Relaxed structures from a DFT study of these cases:
- an O vacancy near the interface of amorphous SiO2 on amorphous InGaZnO4 (model 2)
- an O vacancy with added H near the interface of amorphous SiO2 on amorphous InGaZnO4 (model 2)

They can include metastable forms and reference structures, such as a clean host or a free molecule. Learned potentials proposed many of the starting structures, and made any amorphous part.

A periodic cell (Ga20HIn20O149Si35Zn20, charge +3), relaxed in r2SCAN:
245
Lattice="11 0 0 0 11 0 0 0 26.7144" pbc="T T T"
O 4.727 3.108 0.004
In 8.259 5.629 0.012
In 10.935 9.048 0.043
Zn 8.91 1.164 0.142
O 1.262 6.937 0.088
O 3.563 9.102 0.141
O 6.91 1.354 0.171
Zn 10.684 3.412 0.624
O 7.242 3.837 0.59
O 6.644 6.817 0.705
O 6.698 9.398 0.849
Zn 5.772 0.058 0.925
O 9.605 10.527 0.852
Ga 2.504 10.511 1.112
Zn 2.763 7.646 1.204
O 9.849 7.863 1.405
Zn 2.349 2.541 1.694
O 3.883 6.244 1.727
Zn 10.985 6.297 1.657
O 4.132 0.084 1.842
O 9.547 2.329 1.836
O 1.479 9.113 1.808
O 0.969 4.055 2.009
O 9.143 5.354 2.039
O 1.441 0.861 2.189
In 8.441 9.25 2.151
Zn 10.448 0.597 2.303
In 5.696 6.642 2.57
In 7.992 3.455 2.685
O 3.41 3.3 3.058
In 2.795 5.273 3.238
O 1.208 6.692 3.151
O 7.456 7.729 3.313
O 6.601 2.082 3.397
Ga 4.539 10.244 3.506
O 8.994 10.802 3.481
O 6.868 5.136 3.61
Ga 8.557 6.188 3.612
Ga 1.552 8.471 3.624
O 3.486 8.725 3.706
O 6.367 10.247 3.684
In 0.217 3.418 3.847
Zn 4.792 2.392 3.994
Zn 1.874 0.586 4.109
Ga 7.346 0.724 4.409
O 9.334 3.941 4.409
O 4.465 6.243 4.405
O 3.78 0.614 4.499
O 0.826 9.893 4.593
O 0.546 1.71 4.933
Zn 6.916 8.747 5.027
O 1.661 4.599 5.142
O 9.474 6.694 5.135
Zn 10.003 10.855 5.192
Ga 5.863 5.213 5.306
Ga 3.767 7.743 5.453
O 8.69 1.286 5.596
O 4.755 3.673 5.635
O 1.805 7.742 5.574
O 6.725 6.854 5.924
O 5.061 9.077 5.906
O 6.175 0.977 6.146
In 0.393 6.208 6.079
O 8.355 9.56 6.129
Ga 2.962 3.694 6.201
In 9.158 3.157 6.45
O 7.257 4.402 6.415
In 4.294 0.113 6.518
Ga 1.092 9.373 6.502
Ga 8.311 6.026 6.577
O 2.734 1.884 6.695
Ga 0.914 1.479 6.916
O 0.037 10.873 6.935
O 4.112 6.723 7.012
Zn 6.187 2.78 7.1
Zn 7.804 0.3 7.233
O 9.842 5.136 7.222
O 2.711 9.818 7.25
Zn 5.768 7.732 7.399
O 10.955 2.86 7.564
O 10.847 8.286 7.585
Ga 9.04 8.786 7.636
O 7.963 2.138 8.011
O 2.904 4.213 7.961
O 1.286 6.165 8.056
O 8.179 7.154 8.151
Ga 3.164 6.032 8.397
O 4.437 0.536 8.596
Zn 0.336 4.497 8.617
Zn 3.31 2.48 8.732
O 8.269 9.973 8.84
O 5.478 3.084 8.908
O 5.49 8.67 8.982
In 3.626 9.55 9.102
O 1.584 1.282 9.185
Ga 0.613 7.571 9.26
Ga 8.689 6.136 9.649
H 2.18 0.683 9.679
Ga 8.267 2.568 9.736
O 2.585 7.652 9.657
O 7.796 4.501 9.778
O 4.506 5.858 9.77
Ga 5.846 4.566 9.905
O 10.453 6.29 9.995
O 9.713 1.481 10.141
Zn 9.596 10.548 10.156
In 5.258 1.321 10.342
Ga 0.43 2.026 10.459
O 0.529 3.826 10.47
In 6.869 8.91 10.454
O 0.012 9.076 10.454
O 3.621 2.56 10.726
O 3.221 10.534 10.878
O 7.172 2.026 11.132
O 7.929 7.086 11.069
Ga 3.745 7.079 11.194
O 5.836 10.591 11.381
O 8.483 9.758 11.65
In 1.421 10.056 11.731
Ga 3.719 3.945 11.84
O 5.649 4.541 11.816
Zn 10.937 4.92 11.861
O 5.37 7.87 11.874
O 0.801 1.11 12.004
O 3.057 5.659 12.197
In 9.628 8.086 12.267
O 2.771 8.295 12.36
In 7.34 0.312 12.658
Zn 6.989 3.335 12.713
In 6.716 6.376 12.774
O 10.84 6.515 12.773
In 4.293 9.745 12.773
O 2.944 3.394 13.413
O 8.114 4.749 13.39
Zn 1.439 7.285 13.356
O 0.341 9.124 13.41
O 6.009 1.949 13.522
O 10.484 3.647 13.526
In 1.085 2.206 13.717
O 2.43 10.65 13.727
O 8.944 0.797 13.751
O 8.181 7.562 13.803
O 5.634 10.577 14.168
In 3.366 5.181 14.364
O 5.27 6.25 14.382
Si 9.25 4.173 14.483
Si 1.175 10.023 14.529
Si 5.538 1.088 14.823
O 0.156 0.214 14.946
Si 9.509 0.079 15.058
O 2.123 6.651 15.14
O 8.96 9.569 15.173
O 4.068 1.495 15.332
O 8.373 3.061 15.282
Si 8.203 8.16 15.322
O 1.617 2.67 15.583
O 4.072 8.299 15.586
O 9.812 5.123 15.686
Si 5.325 7.267 15.689
O 6.638 8.165 15.762
O 1.556 9.127 15.804
O 6.582 1.304 16.042
Si 3.092 2.495 16.134
Si 2.572 7.913 16.11
O 3.858 4.036 16.167
O 9.145 0.823 16.43
Si 8.014 1.967 16.427
O 8.961 7.364 16.481
O 5.074 6.263 16.931
Si 9.389 5.918 17.054
Si 4.635 4.793 17.445
O 3 2.029 17.649
O 2.603 7.613 17.667
O 5.901 3.926 17.844
O 8.161 5.205 17.836
O 8.057 2.576 17.911
O 10.543 6.162 18.158
O 0.646 0.826 18.424
Si 7.397 3.929 18.475
O 3.606 4.884 18.656
Si 1.906 1.82 18.805
O 1.292 3.231 19.285
Si 2.569 7.958 19.256
O 9.813 9.798 19.275
O 2.974 9.492 19.525
Si 10.785 0.081 19.594
Si 10.826 6.567 19.717
O 1.102 7.55 19.764
O 2.823 1.136 19.952
O 7.353 3.897 20.083
O 3.621 7.058 20.07
Si 3.755 5.461 20.177
O 9.848 1.146 20.403
O 9.65 7.439 20.424
Si 2.511 10.669 20.545
O 0.075 5.189 20.551
Si 9.247 8.995 20.612
O 0.913 10.555 20.648
Si 1.195 4.022 20.691
O 5.209 5.194 20.751
O 2.606 4.745 21.046
O 7.657 9.039 20.982
Si 6.474 4.419 21.346
Si 9.342 0.577 21.842
O 0.93 2.894 21.827
O 9.779 9.967 21.863
O 7.723 0.514 21.98
O 3.159 10.595 21.996
O 7.344 5.452 22.2
Si 7.197 9.976 22.25
O 5.9 3.214 22.267
O 5.604 9.833 22.33
O 10.003 1.497 22.997
Si 4.378 10.605 23.021
Si 0.425 2.249 23.203
O 8.82 7.331 23.376
O 4.918 1.06 23.46
O 9.567 4.899 23.46
Si 8.221 5.824 23.49
Si 5.333 2.6 23.629
O 7.791 9.647 23.741
O 1.355 1.185 24.042
O 3.957 3.311 24.205
O 0.46 3.44 24.299
O 3.826 9.865 24.348
O 0.866 5.982 24.395
Si 8.847 8.595 24.38
Si 10.727 4.838 24.547
O 6.457 2.806 24.799
O 10.293 9.102 24.828
O 7.444 5.583 24.864
O 3.093 7.329 24.943
O 5.534 8.223 25.399
Si 3.969 8.636 25.354
Si 2.005 6.27 25.497
Si 1.158 1.227 25.654
Si 3.453 3.442 25.725
O 8.152 8.091 25.809
O 2.734 4.867 25.958
O 10.178 4.859 26.113
O 10.734 1.777 26.206
O 2.356 2.286 26.293
O 1.463 10.768 26.303
Si 6.33 2.831 26.413
Si 6.69 8.162 26.495

A periodic cell (Ga20HIn20O149Si35Zn20, charge +3), relaxed in r2SCAN:
245
Lattice="11 0 0 0 11 0 0 0 26.7144" pbc="T T T"
In 10.973 9.05 0.024
In 8.329 5.702 0.069
O 1.321 6.911 0.068
O 3.568 9.07 0.12
Zn 8.979 1.096 0.197
O 6.985 1.379 0.161
Zn 10.692 3.381 0.57
O 7.237 3.886 0.582
O 6.67 6.852 0.722
O 6.762 9.424 0.878
Zn 5.857 0.105 0.963
O 9.722 10.507 0.979
Ga 2.535 10.495 1.069
Zn 2.802 7.622 1.192
O 9.822 7.75 1.249
Zn 0.024 6.251 1.618
Zn 2.355 2.53 1.68
O 3.893 6.209 1.745
O 4.196 0.011 1.809
O 9.539 2.352 1.823
O 1.494 9.077 1.778
O 0.973 4.094 1.952
O 1.571 0.816 2.088
O 9.143 5.307 2.091
In 8.506 9.151 2.166
Zn 10.497 0.659 2.444
In 7.91 3.406 2.632
In 5.714 6.587 2.58
O 3.388 3.279 3.078
In 2.761 5.244 3.237
O 1.172 6.671 3.177
O 6.558 1.979 3.341
O 7.492 7.632 3.347
Ga 4.494 10.182 3.468
O 8.887 10.716 3.519
O 6.796 5.053 3.647
Ga 1.545 8.457 3.592
In 0.075 3.476 3.735
Ga 8.542 6.037 3.709
O 3.46 8.658 3.715
O 6.292 10.134 3.765
Zn 4.773 2.343 3.995
Zn 1.865 0.638 4.109
O 0.183 1.523 4.282
Ga 7.314 0.62 4.362
O 9.225 4.003 4.425
O 4.415 6.183 4.418
O 3.759 0.568 4.458
O 0.843 9.854 4.6
Zn 6.866 8.658 5.042
O 1.546 4.509 5.144
Zn 10.03 10.996 5.131
O 9.43 6.656 5.229
Ga 5.766 5.154 5.358
Ga 3.714 7.654 5.467
O 8.582 1.272 5.587
O 1.777 7.675 5.633
O 4.649 3.587 5.679
O 6.654 6.804 5.966
O 4.946 8.999 5.984
In 0.345 6.162 6.124
O 6.077 0.939 6.175
Ga 2.814 3.5 6.164
O 8.223 9.514 6.185
In 9.07 3.119 6.437
In 4.203 0.059 6.488
O 2.482 1.692 6.501
O 7.174 4.357 6.471
Ga 1.036 9.321 6.47
Ga 8.239 5.983 6.634
O 10.915 10.8 6.906
O 4.094 6.564 7.019
Zn 6.091 2.709 7.141
Zn 7.719 0.246 7.192
O 9.783 5.089 7.323
O 2.583 9.869 7.307
Ga 0.889 1.25 7.413
O 10.908 2.781 7.43
Zn 5.671 7.713 7.436
O 10.82 8.218 7.607
Ga 9.009 8.754 7.629
O 7.918 2.075 8.024
O 2.77 3.992 7.96
O 1.291 6.086 8.143
O 8.139 7.131 8.178
Ga 3.148 5.809 8.355
Zn 0.368 4.349 8.517
O 4.354 0.598 8.595
Zn 3.164 2.301 8.857
O 8.238 9.92 8.866
O 5.464 3.064 8.98
O 5.386 8.674 9.017
In 3.54 9.641 9.135
O 1.478 1.186 9.204
Ga 0.629 7.559 9.274
Ga 8.691 6.119 9.646
Ga 8.202 2.556 9.731
O 2.512 7.77 9.75
O 7.78 4.496 9.798
O 4.386 5.774 9.796
Ga 5.832 4.562 9.929
O 10.415 6.408 10.132
Zn 9.568 10.524 10.129
O 9.657 1.473 10.2
In 5.208 1.316 10.386
Ga 0.389 2.025 10.382
O 0.49 3.825 10.437
In 6.849 8.918 10.421
O 0.004 9.122 10.466
O 3.553 2.543 10.816
O 3.326 10.538 11.004
O 7.891 7.085 11.052
O 7.146 2.046 11.161
Ga 3.69 7.114 11.193
O 5.885 10.604 11.39
O 8.485 9.752 11.656
In 1.498 9.966 11.678
Ga 3.709 3.992 11.839
O 5.634 4.565 11.838
Zn 10.967 5.008 11.79
O 5.341 7.87 11.865
O 0.52 1.164 12.132
O 3.036 5.686 12.228
In 9.643 8.062 12.188
H 10.58 1.033 12.432
O 2.778 8.301 12.457
In 7.383 0.335 12.65
Zn 7.001 3.371 12.713
In 6.726 6.415 12.764
O 10.844 6.521 12.841
In 4.343 9.749 12.802
O 2.967 3.436 13.448
O 8.153 4.787 13.353
Zn 1.418 7.313 13.443
O 0.363 9.194 13.398
O 10.52 3.663 13.535
O 9.116 0.813 13.618
O 6.082 1.96 13.555
O 2.439 10.768 13.664
In 1.162 2.34 13.838
O 8.209 7.599 13.777
O 5.681 10.598 14.194
In 3.418 5.236 14.386
O 5.322 6.278 14.401
Si 9.272 4.216 14.462
Si 1.228 10.091 14.491
Si 5.583 1.109 14.848
Si 9.572 0.132 15.01
O 0.218 0.279 14.957
O 8.963 9.647 15.122
O 8.369 3.098 15.231
O 2.171 6.686 15.19
O 4.109 1.532 15.344
Si 8.256 8.209 15.287
O 4.136 8.342 15.571
O 1.69 2.742 15.705
O 9.832 5.147 15.677
Si 5.386 7.309 15.699
O 6.704 8.197 15.768
O 1.642 9.192 15.755
O 6.613 1.341 16.077
Si 2.637 7.976 16.115
Si 3.186 2.543 16.197
O 3.949 4.079 16.181
O 9.181 0.898 16.357
Si 8.045 2.033 16.415
O 9.058 7.429 16.43
Si 9.445 5.98 17.035
O 5.128 6.322 16.951
Si 4.7 4.851 17.467
O 3.122 2.065 17.708
O 2.671 7.71 17.673
O 8.21 5.293 17.834
O 8.136 2.662 17.886
O 5.968 3.987 17.866
O 10.61 6.214 18.127
O 0.73 0.864 18.42
Si 7.47 4.004 18.483
O 3.652 4.933 18.658
Si 1.982 1.86 18.83
O 9.876 9.837 19.238
O 1.355 3.271 19.287
Si 2.632 8.011 19.273
Si 10.844 0.119 19.578
O 3.036 9.54 19.559
Si 10.881 6.609 19.695
O 1.162 7.586 19.758
O 2.873 1.181 19.997
O 7.431 3.963 20.089
O 3.682 7.098 20.074
Si 3.802 5.499 20.187
O 9.891 1.184 20.365
O 9.697 7.479 20.386
O 0.116 5.228 20.523
Si 9.289 9.035 20.572
O 0.955 10.591 20.647
Si 2.553 10.711 20.577
Si 1.235 4.064 20.692
O 5.255 5.208 20.748
O 7.696 9.07 20.925
O 2.643 4.793 21.05
Si 6.523 4.444 21.356
Si 9.364 0.614 21.801
O 0.952 2.945 21.828
O 9.809 10.006 21.823
O 7.744 0.542 21.914
O 3.182 10.636 22.031
O 5.951 3.209 22.24
O 7.353 5.474 22.247
Si 7.223 10.003 22.195
O 5.628 9.846 22.27
O 10.011 1.536 22.958
Si 4.431 10.612 23.021
Si 0.437 2.272 23.192
O 8.843 7.367 23.375
O 5.007 1.05 23.468
O 9.601 4.936 23.456
Si 8.255 5.858 23.52
Si 5.395 2.6 23.613
O 7.812 9.686 23.688
O 1.363 1.192 24.005
O 4.006 3.296 24.173
O 0.458 3.441 24.309
O 3.881 9.859 24.337
O 0.913 5.976 24.378
Si 8.855 8.644 24.364
Si 10.754 4.855 24.548
O 6.518 2.834 24.777
O 10.292 9.172 24.819
O 7.515 5.62 24.913
O 3.145 7.311 24.906
Si 3.999 8.624 25.34
O 5.566 8.238 25.412
Si 2.061 6.253 25.475
Si 1.19 1.199 25.623
Si 3.492 3.414 25.694
O 8.155 8.158 25.787
O 2.791 4.848 25.924
O 10.216 4.88 26.118
O 10.767 1.736 26.197
O 2.385 2.269 26.246
O 1.509 10.728 26.23
Si 6.381 2.846 26.39
Si 6.717 8.198 26.511
O 4.765 3.069 26.686

A periodic cell (Ga20HIn20O149Si35Zn20, charge +3), relaxed in r2SCAN:
245
Lattice="11 0 0 0 11 0 0 0 26.7144" pbc="T T T"
In 8.293 5.695 0.045
In 10.971 9.078 0.047
O 1.307 6.94 0.071
O 3.576 9.098 0.118
Zn 8.958 1.127 0.199
O 6.966 1.384 0.16
Zn 10.675 3.408 0.573
O 7.217 3.889 0.562
O 6.645 6.856 0.716
Zn 5.849 0.097 0.946
O 6.774 9.432 0.875
O 9.713 10.545 0.982
Ga 2.537 10.527 1.065
Zn 2.797 7.652 1.186
O 9.846 7.809 1.311
Zn 0.014 6.277 1.623
Zn 2.335 2.58 1.684
O 3.893 6.246 1.743
O 4.193 0.052 1.798
O 9.512 2.383 1.811
O 1.507 9.11 1.778
O 0.949 4.142 1.948
O 1.566 0.855 2.071
O 9.113 5.345 2.071
In 8.511 9.199 2.188
Zn 10.496 0.712 2.432
In 7.903 3.453 2.627
In 5.712 6.634 2.586
O 3.361 3.324 3.088
In 2.767 5.299 3.243
O 1.17 6.711 3.179
O 6.548 2.04 3.339
O 7.492 7.675 3.354
Ga 4.501 10.233 3.457
O 8.889 10.772 3.534
Ga 1.557 8.498 3.59
O 6.794 5.098 3.653
Ga 8.541 6.074 3.71
O 3.478 8.707 3.704
O 6.301 10.188 3.746
In 0.093 3.552 3.761
Zn 4.766 2.407 3.997
Zn 1.878 0.699 4.078
O 0.202 1.593 4.259
O 3.765 0.619 4.443
Ga 7.308 0.685 4.361
O 9.233 4.083 4.425
O 4.425 6.243 4.412
O 0.856 9.925 4.565
Zn 6.863 8.722 5.036
Zn 10.049 0.108 5.116
O 1.556 4.589 5.148
O 9.431 6.699 5.24
Ga 5.766 5.217 5.364
Ga 3.726 7.718 5.46
O 8.589 1.363 5.566
O 1.793 7.751 5.604
O 4.653 3.656 5.677
O 6.667 6.867 5.961
O 4.957 9.063 5.987
O 6.088 0.998 6.14
In 0.346 6.239 6.114
Ga 2.823 3.595 6.185
O 8.186 9.586 6.218
In 9.072 3.203 6.446
Ga 1.052 9.423 6.421
In 4.205 0.124 6.471
O 2.525 1.778 6.492
O 7.171 4.419 6.48
Ga 8.233 6.048 6.645
O 10.946 10.907 6.874
O 4.122 6.615 6.996
Zn 6.104 2.756 7.121
Zn 7.74 0.321 7.17
O 10.96 2.917 7.334
O 2.596 9.907 7.307
Ga 0.911 1.364 7.388
O 9.736 5.178 7.415
Zn 5.689 7.768 7.432
O 10.825 8.301 7.512
Ga 9.013 8.815 7.63
O 7.939 2.119 8.015
O 2.777 4.096 7.982
O 1.292 6.171 8.076
O 8.124 7.203 8.209
Ga 3.162 5.933 8.364
Zn 0.398 4.417 8.535
O 4.402 0.612 8.566
Zn 3.228 2.384 8.834
O 8.307 9.945 8.92
O 5.473 3.062 8.956
O 1.523 1.34 9.144
Ga 0.753 7.756 9.132
O 5.444 8.672 9.05
In 3.608 9.669 9.114
Ga 8.7 6.126 9.612
O 2.653 7.714 9.605
Ga 8.256 2.547 9.732
O 7.811 4.504 9.814
O 4.461 5.787 9.781
Ga 5.859 4.538 9.92
O 10.476 6.57 9.937
Zn 9.706 10.534 10.134
O 9.709 1.481 10.155
O 0.249 9.266 10.283
In 5.205 1.275 10.393
Ga 0.44 2.052 10.427
In 6.97 8.896 10.401
O 0.334 3.885 10.468
O 3.614 2.586 10.792
H 10.725 6.522 10.929
O 3.462 10.601 10.988
O 7.16 2.046 11.145
Ga 3.799 7.114 11.128
O 8.011 7.056 11.119
O 5.991 10.566 11.358
O 8.6 9.75 11.682
In 1.553 10.183 11.658
Ga 3.717 4.012 11.838
O 5.667 4.561 11.842
O 5.431 7.839 11.869
O 0.804 1.163 11.992
Zn 10.858 4.598 12.153
O 3.079 5.734 12.216
O 2.823 8.356 12.291
O 10.918 6.494 12.389
In 9.592 8.125 12.471
In 7.429 0.346 12.608
Zn 6.986 3.319 12.721
In 4.415 9.702 12.741
In 6.737 6.337 12.765
Zn 1.528 7.214 13.167
O 0.375 9.053 13.346
O 2.929 3.437 13.406
O 8.173 4.67 13.427
O 6.05 1.916 13.549
O 10.517 3.536 13.707
O 2.362 10.711 13.713
O 8.918 0.822 13.831
In 1.234 2.051 13.768
O 8.208 7.437 13.908
O 5.647 10.538 14.183
In 3.402 5.173 14.397
O 5.311 6.22 14.401
Si 1.146 9.974 14.485
Si 9.238 4.106 14.591
Si 5.565 1.045 14.834
O 0.123 0.145 14.949
O 2.088 6.638 15.05
Si 9.488 0.046 15.098
O 8.961 9.515 15.134
O 4.093 1.482 15.329
O 8.368 3.033 15.422
Si 8.186 8.127 15.395
O 1.664 2.624 15.62
O 4.055 8.246 15.558
O 9.801 5.149 15.708
Si 5.328 7.247 15.701
O 6.618 8.18 15.786
O 1.549 9.097 15.761
O 6.578 1.238 16.084
Si 2.544 7.871 16.06
Si 3.143 2.473 16.172
O 3.894 4.02 16.184
O 9.127 0.742 16.495
Si 7.998 1.892 16.517
O 8.921 7.36 16.583
O 5.097 6.249 16.949
Si 9.395 5.904 17.107
Si 4.666 4.777 17.469
O 2.571 7.564 17.617
O 3.063 2.024 17.689
O 5.93 3.906 17.862
O 8.205 5.132 17.876
O 8.031 2.488 18.004
O 10.571 6.157 18.175
O 0.678 0.844 18.421
Si 7.413 3.88 18.527
O 3.631 4.866 18.669
Si 1.94 1.825 18.829
Si 2.58 7.953 19.205
O 1.338 3.244 19.299
O 9.823 9.81 19.257
O 2.979 9.495 19.441
Si 10.807 0.084 19.58
Si 10.852 6.574 19.735
O 1.13 7.552 19.759
O 2.84 1.126 19.977
O 3.653 7.074 20.012
O 7.369 3.893 20.127
Si 3.782 5.481 20.177
O 9.884 1.16 20.388
O 9.677 7.454 20.426
Si 2.529 10.636 20.516
O 0.098 5.197 20.563
Si 9.268 9.012 20.605
O 0.932 10.522 20.615
Si 1.227 4.039 20.705
O 5.239 5.233 20.747
O 7.68 9.048 20.971
O 2.63 4.781 21.055
Si 6.482 4.442 21.374
Si 9.358 0.598 21.826
O 0.958 2.913 21.834
O 9.801 9.989 21.848
O 7.738 0.529 21.945
O 3.179 10.509 21.957
O 7.348 5.471 22.231
Si 7.219 9.991 22.237
O 5.883 3.23 22.258
O 5.629 9.831 22.314
O 10.005 1.527 22.977
Si 4.388 10.587 22.994
Si 0.43 2.269 23.205
O 4.899 1.061 23.402
O 9.595 4.941 23.448
O 8.831 7.363 23.379
Si 8.242 5.852 23.51
Si 5.324 2.593 23.612
O 7.815 9.684 23.73
O 1.36 1.197 24.021
O 3.954 3.305 24.188
O 0.453 3.453 24.304
O 3.84 9.863 24.326
O 0.908 5.988 24.38
Si 8.859 8.628 24.384
Si 10.747 4.867 24.544
O 6.458 2.792 24.771
O 10.296 9.152 24.838
O 7.485 5.598 24.889
O 3.149 7.316 24.923
Si 3.996 8.64 25.34
O 5.571 8.276 25.405
Si 2.048 6.272 25.485
Si 1.173 1.215 25.637
Si 3.463 3.432 25.712
O 8.162 8.117 25.804
O 2.767 4.867 25.95
O 10.197 4.898 26.108
O 10.749 1.758 26.197
O 1.495 10.743 26.237
O 2.359 2.289 26.264
Si 6.35 2.844 26.387
Si 6.715 8.204 26.514
O 4.74 3.084 26.697

A periodic cell (Ga20HIn20O149Si35Zn20, charge +3), relaxed in r2SCAN:
245
Lattice="11 0 0 0 11 0 0 0 26.7144" pbc="T T T"
O 1.29 6.924 0.045
In 8.306 5.769 0.069
Zn 8.956 1.151 0.199
O 6.964 1.431 0.202
Zn 10.671 3.432 0.584
O 7.198 3.943 0.602
O 6.565 6.878 0.673
O 6.722 9.449 0.85
Zn 5.829 0.133 0.932
Ga 2.502 10.515 1.042
O 9.688 10.545 0.961
Zn 2.802 7.667 1.115
O 9.781 7.783 1.213
Zn 0.009 6.314 1.622
Zn 2.342 2.559 1.693
O 3.859 6.262 1.736
O 9.526 2.384 1.824
O 1.493 9.085 1.764
O 4.173 10.998 1.778
O 0.971 4.118 1.958
O 1.558 0.838 2.068
O 9.135 5.356 2.071
In 8.471 9.2 2.144
Zn 10.484 0.693 2.436
In 7.907 3.45 2.631
In 5.693 6.615 2.568
O 3.39 3.314 3.078
In 2.747 5.284 3.223
O 1.141 6.702 3.191
O 7.48 7.668 3.317
O 6.565 2.026 3.359
Ga 4.509 10.209 3.446
O 8.912 10.743 3.521
O 6.801 5.097 3.643
Ga 1.57 8.484 3.583
Ga 8.54 6.082 3.699
O 3.485 8.683 3.696
O 6.313 10.179 3.734
In 0.091 3.521 3.759
Zn 4.778 2.386 4.003
Zn 1.888 0.662 4.071
O 0.217 1.563 4.27
O 3.777 0.593 4.443
Ga 7.337 0.659 4.354
O 9.229 4.054 4.412
O 4.427 6.211 4.407
O 0.875 9.896 4.586
Zn 6.889 8.698 5.02
Zn 10.074 0.06 5.132
O 1.572 4.564 5.133
O 9.431 6.71 5.212
Ga 5.786 5.198 5.357
Ga 3.744 7.685 5.456
O 8.61 1.316 5.571
O 1.816 7.725 5.612
O 4.678 3.636 5.682
O 6.687 6.842 5.959
O 4.98 9.033 5.956
In 0.352 6.237 6.106
O 6.106 0.972 6.174
Ga 2.847 3.583 6.162
O 8.226 9.561 6.183
In 9.09 3.17 6.427
In 4.243 0.069 6.473
O 2.599 1.761 6.53
O 7.181 4.396 6.485
Ga 1.085 9.38 6.454
Ga 8.265 6.019 6.638
O 10.995 10.876 6.903
O 4.136 6.614 7.017
Zn 6.126 2.735 7.141
Zn 7.767 0.29 7.186
O 10.975 2.834 7.305
O 9.814 5.136 7.301
O 2.635 9.885 7.328
Ga 0.978 1.323 7.405
Zn 5.716 7.76 7.424
O 10.852 8.273 7.541
Ga 9.043 8.791 7.602
O 7.96 2.112 8.016
O 2.77 4.082 7.963
O 1.29 6.156 8.104
O 8.187 7.176 8.188
Zn 0.503 4.341 8.416
Ga 3.165 5.926 8.382
O 4.425 0.575 8.597
Zn 3.352 2.356 8.736
O 8.357 9.967 8.872
O 5.382 3.056 8.988
O 5.516 8.754 8.993
In 3.61 9.603 9.15
O 1.628 1.399 9.161
Ga 0.721 7.682 9.221
O 7.909 4.517 9.64
Ga 8.785 6.168 9.644
O 2.662 7.658 9.647
Ga 8.34 2.573 9.72
Ga 5.985 4.578 9.819
O 4.447 5.718 9.789
Zn 9.81 10.522 10.042
O 9.781 1.492 10.225
O 10.477 6.633 10.167
O 0.448 3.903 10.349
O 0.365 9.319 10.274
In 5.364 1.146 10.352
Ga 0.509 2.08 10.437
In 7.001 8.924 10.407
O 7.191 1.978 11.016
O 3.526 10.539 11.027
O 3.728 2.492 11.084
O 7.985 7.097 11.096
Ga 3.726 7.01 11.187
O 6.11 10.528 11.493
H 3.055 1.974 11.574
Zn 0.148 5.218 11.587
O 8.746 9.772 11.608
O 5.944 4.66 11.678
O 5.372 7.81 11.792
In 1.613 10.148 11.754
O 1.086 1.273 11.997
Ga 4.183 4.078 11.969
O 3.04 5.515 12.24
In 9.683 8.053 12.317
In 7.752 0.499 12.449
O 2.801 8.233 12.362
In 6.743 6.452 12.786
In 4.476 9.607 12.78
O 10.895 6.481 12.885
Zn 1.479 7.328 13.447
O 0.393 9.175 13.44
O 6.343 1.581 13.639
Zn 6.526 3.476 13.58
O 10.173 3.601 13.636
O 9.344 0.786 13.739
O 4.604 3.72 13.706
O 7.869 4.877 13.746
In 0.467 2.056 13.809
O 8.19 7.693 13.841
O 2.533 10.579 13.752
In 3.496 5.257 14.444
O 5.285 6.541 14.392
O 5.532 10.29 14.386
O 2.124 3.042 14.586
Si 1.294 9.991 14.572
Si 9.056 4.177 14.652
Si 5.641 0.8 14.915
O 0.321 0.217 15.107
Si 9.643 0.066 15.154
O 2.208 6.675 15.196
O 9.018 9.61 15.316
O 4.232 1.468 15.372
O 8.094 3.042 15.375
Si 8.248 8.185 15.397
Si 3.127 2.557 15.77
Si 5.382 7.348 15.816
O 9.781 4.955 15.88
O 4.112 8.348 15.907
O 1.585 9.096 15.869
O 6.731 8.187 15.966
O 6.649 1.014 16.189
O 3.841 4.015 16.243
Si 2.596 7.895 16.251
O 9.266 0.953 16.422
Si 7.963 1.894 16.532
O 9.062 7.306 16.457
O 5.142 6.188 16.935
O 2.259 2.041 17.006
Si 9.379 5.888 17.159
Si 4.653 4.749 17.485
O 2.479 7.516 17.786
O 5.9 3.856 17.904
O 8.122 5.215 17.937
O 8.054 2.54 17.995
O 0.393 0.78 18.31
O 10.531 6.151 18.25
Si 1.68 1.779 18.48
Si 7.391 3.902 18.551
O 3.61 4.852 18.677
O 1.225 3.162 19.185
O 9.819 9.706 19.313
O 2.824 1.044 19.372
Si 2.522 7.888 19.372
Si 10.706 0.056 19.587
O 2.967 9.414 19.595
Si 10.803 6.508 19.822
O 1.067 7.505 19.93
O 7.364 3.874 20.153
Si 3.731 5.378 20.215
O 3.582 6.976 20.16
O 9.749 1.102 20.383
Si 2.542 10.779 20.356
O 9.615 7.37 20.518
Si 1.162 3.901 20.63
O 0.051 5.087 20.574
O 0.949 10.703 20.583
Si 9.234 8.938 20.66
O 5.177 5.106 20.796
O 2.573 4.603 21.014
O 7.638 9.005 20.978
Si 6.456 4.367 21.407
O 0.905 2.75 21.739
O 3.265 0.004 21.769
Si 9.288 0.549 21.841
O 7.671 0.487 21.949
O 9.777 9.95 21.87
O 5.532 9.835 22.214
Si 7.127 9.959 22.211
O 5.907 3.115 22.275
O 7.265 5.427 22.282
Si 4.337 10.655 22.912
O 9.948 1.482 22.981
Si 0.389 2.209 23.16
O 9.546 4.925 23.434
O 8.774 7.346 23.371
Si 8.195 5.833 23.528
O 4.98 0.982 23.583
Si 5.357 2.546 23.664
O 7.705 9.645 23.704
O 1.318 1.163 24.01
O 3.661 9.763 24.084
O 3.967 3.262 24.187
O 0.436 3.439 24.207
O 0.87 5.965 24.357
Si 8.782 8.623 24.359
Si 10.715 4.836 24.511
O 6.481 2.837 24.81
O 10.215 9.168 24.803
O 7.473 5.602 24.928
O 3.128 7.267 24.882
Si 3.913 8.652 25.218
O 5.506 8.368 25.347
Si 2.017 6.242 25.456
Si 1.136 1.219 25.624
Si 3.452 3.41 25.703
O 8.086 8.133 25.781
O 2.735 4.836 25.921
O 10.176 4.868 26.079
O 10.724 1.795 26.179
O 2.35 2.262 26.247
O 1.421 10.746 26.236
Si 6.348 2.891 26.423
Si 6.633 8.232 26.476
O 4.725 3.094 26.707
O 3.478 9.133 26.704
In 10.93 9.085 26.712
